Relaxed structures: Pb(111) on WC-ended W2C(110) (ζ-Fe2N structure)

The metal film is strained to fit the substrate, and the learned potential PET-MAD placed it. DFT then relaxed the substrate's upper half and the film's two nearest planes, with the rest of the film rigid.

The strained film alone (44 Pb atoms), relaxed in r2SCAN+rVV10:
44
Lattice="-7.6788 5.1952 0 -7.6788 -10.3903 0 0 0 32.2435" pbc="T T F"
Pb -5.471 -3.953 18.043
Pb -10.383 -7.674 18.093
Pb -6.837 -7.221 18.088
Pb -12.449 -4.812 18.11
Pb -8.942 -4.427 18.086
Pb -11.028 -1.591 18.091
Pb -7.543 -1.068 18.063
Pb -4.088 -0.653 18.062
Pb -0.558 -0.227 18.082
Pb -9.641 1.761 18.119
Pb -6.117 2.172 18.066
Pb -12.192 -6.904 20.745
Pb -8.703 -6.459 20.801
Pb -5.225 -5.954 20.775
Pb -14.294 -4.086 20.785
Pb -10.817 -3.606 20.793
Pb -7.339 -3.119 20.756
Pb -3.851 -2.66 20.774
Pb -9.419 -0.284 20.774
Pb -5.913 0.172 20.773
Pb -2.428 0.634 20.794
Pb -8.015 2.991 20.772
Pb -8.463 -8.418 23.713
Pb -14.048 -6.056 23.713
Pb -10.557 -5.584 23.713
Pb -7.067 -5.112 23.713
Pb -3.577 -4.639 23.713
Pb -12.652 -2.75 23.713
Pb -9.161 -2.278 23.713
Pb -5.671 -1.806 23.713
Pb -2.18 -1.333 23.713
Pb -7.765 1.028 23.713
Pb -4.275 1.5 23.713
Pb -10.325 -7.631 26.573
Pb -6.834 -7.158 26.573
Pb -12.419 -4.797 26.573
Pb -8.928 -4.325 26.573
Pb -5.438 -3.852 26.573
Pb -11.023 -1.491 26.573
Pb -7.532 -1.019 26.573
Pb -4.042 -0.546 26.573
Pb -0.552 -0.074 26.573
Pb -9.627 1.815 26.573
Pb -6.136 2.287 26.573

The substrate's slab alone (36 C and 72 W atoms), relaxed in r2SCAN+rVV10:
108
Lattice="-7.6788 5.1952 0 -7.6788 -10.3903 0 0 0 32.2435" pbc="T T F"
C -14.22 -3.981 5.5
C -6.541 -3.981 5.5
C -10.38 -3.813 5.501
C -6.541 1.214 5.5
C -10.38 1.382 5.501
C -2.702 1.382 5.501
W -8.481 -9.811 5.801
W -8.481 -4.616 5.801
W -12.321 -3.177 5.8
W -4.642 -3.177 5.8
W -8.481 0.579 5.801
W -4.642 2.018 5.8
C -11.707 -6.5 6.342
C -7.867 -6.488 6.342
C -11.707 -1.305 6.342
C -7.867 -1.293 6.342
C -4.028 -1.305 6.342
C -7.867 3.902 6.342
W -9.785 -7.328 6.638
W -13.625 -5.66 6.638
W -5.946 -5.66 6.638
W -9.785 -2.133 6.638
W -2.106 -2.133 6.638
W -5.946 -0.465 6.638
W -7.132 -8.162 7.411
W -10.972 -4.827 7.41
W -7.132 -2.967 7.411
W -10.972 0.368 7.41
W -3.293 0.368 7.41
W -7.132 2.228 7.411
W -12.086 -7.373 8.35
W -8.247 -5.615 8.35
W -12.086 -2.178 8.35
W -4.407 -2.178 8.35
W -8.247 -0.42 8.35
W -0.568 -0.42 8.35
W -9.476 -8.198 9.237
W -13.316 -4.79 9.237
W -5.637 -4.79 9.237
W -9.476 -3.002 9.237
W -5.637 0.405 9.237
W -9.476 2.193 9.237
C -7.544 -9.065 9.292
C -11.383 -3.923 9.292
C -7.544 -3.87 9.292
C -3.704 -3.923 9.292
C -7.544 1.325 9.292
C -3.705 1.272 9.292
W -6.804 -7.371 10.249
C -12.554 -6.494 10.202
C -8.715 -6.494 10.202
C -4.875 -6.494 10.202
W -10.644 -5.617 10.249
W -6.804 -2.176 10.249
C -8.715 -1.299 10.202
C -4.875 -1.299 10.202
C -1.036 -1.299 10.202
W -10.644 -0.421 10.249
W -2.965 -0.421 10.249
W -6.804 3.019 10.249
W -7.962 -9.984 11.168
W -7.962 -4.789 11.168
W -11.801 -3.004 11.168
W -4.122 -3.004 11.168
W -7.962 0.406 11.168
W -4.122 2.191 11.168
W -9.272 -7.364 12.062
W -13.111 -5.625 12.063
W -5.433 -5.625 12.063
W -9.272 -2.169 12.062
W -5.433 -0.43 12.063
W -9.272 3.026 12.062
C -8.489 -9.106 12.962
W -6.566 -8.114 13.004
W -10.406 -4.874 13.006
C -12.329 -3.883 12.962
C -8.489 -3.911 12.962
C -4.65 -3.883 12.962
W -6.566 -2.918 13.004
W -10.406 0.321 13.006
W -2.727 0.321 13.006
C -8.489 1.284 12.962
C -4.65 1.313 12.962
W -6.566 2.277 13.004
W -11.501 -7.367 13.973
W -7.659 -5.619 13.975
W -11.501 -2.172 13.973
W -3.822 -2.172 13.973
W -7.659 -0.424 13.975
W -7.659 4.771 13.975
W -9.084 -8.265 14.719
W -12.923 -4.722 14.721
W -5.245 -4.722 14.721
W -9.084 -3.07 14.719
W -5.245 0.473 14.721
W -9.084 2.125 14.719
W -6.266 -7.325 15.489
W -10.107 -5.668 15.486
W -6.266 -2.13 15.489
W -10.107 -0.473 15.486
W -2.429 -0.473 15.486
W -6.266 3.065 15.489
C -8.322 -6.655 15.747
C -12.165 -6.334 15.748
C -8.322 -1.46 15.747
C -12.165 -1.139 15.748
C -4.486 -1.139 15.748
C -8.322 3.735 15.747

The strained film alone (44 Pb atoms), relaxed in r2SCAN+rVV10:
44
Lattice="-7.6788 5.1952 0 -7.6788 -10.3903 0 0 0 32.2435" pbc="T T F"
Pb -10.209 -7.789 18.044
Pb -6.719 -7.317 18.044
Pb -12.303 -4.955 18.044
Pb -8.813 -4.483 18.044
Pb -5.323 -4.011 18.044
Pb -10.907 -1.649 18.044
Pb -7.417 -1.177 18.044
Pb -3.926 -0.705 18.044
Pb -0.436 -0.233 18.044
Pb -9.511 1.657 18.044
Pb -6.021 2.129 18.044
Pb -12.096 -6.992 20.738
Pb -8.605 -6.52 20.738
Pb -5.115 -6.047 20.738
Pb -14.19 -4.158 20.738
Pb -10.699 -3.686 20.738
Pb -7.209 -3.214 20.738
Pb -3.719 -2.741 20.738
Pb -9.303 -0.38 20.738
Pb -5.813 0.092 20.738
Pb -2.323 0.565 20.738
Pb -7.907 2.926 20.738
Pb -8.38 -8.542 23.658
Pb -10.474 -5.708 23.658
Pb -6.984 -5.236 23.658
Pb -12.569 -2.874 23.658
Pb -9.078 -2.402 23.658
Pb -5.588 -1.93 23.658
Pb -2.097 -1.457 23.658
Pb -11.172 0.432 23.658
Pb -7.682 0.904 23.658
Pb -4.192 1.376 23.658
Pb -6.286 4.21 23.658
Pb -10.242 -7.755 26.518
Pb -6.751 -7.282 26.518
Pb -12.336 -4.921 26.518
Pb -8.845 -4.449 26.518
Pb -5.355 -3.976 26.518
Pb -10.94 -1.615 26.518
Pb -7.449 -1.142 26.518
Pb -3.959 -0.67 26.518
Pb -0.469 -0.198 26.518
Pb -9.543 1.691 26.518
Pb -6.053 2.164 26.518
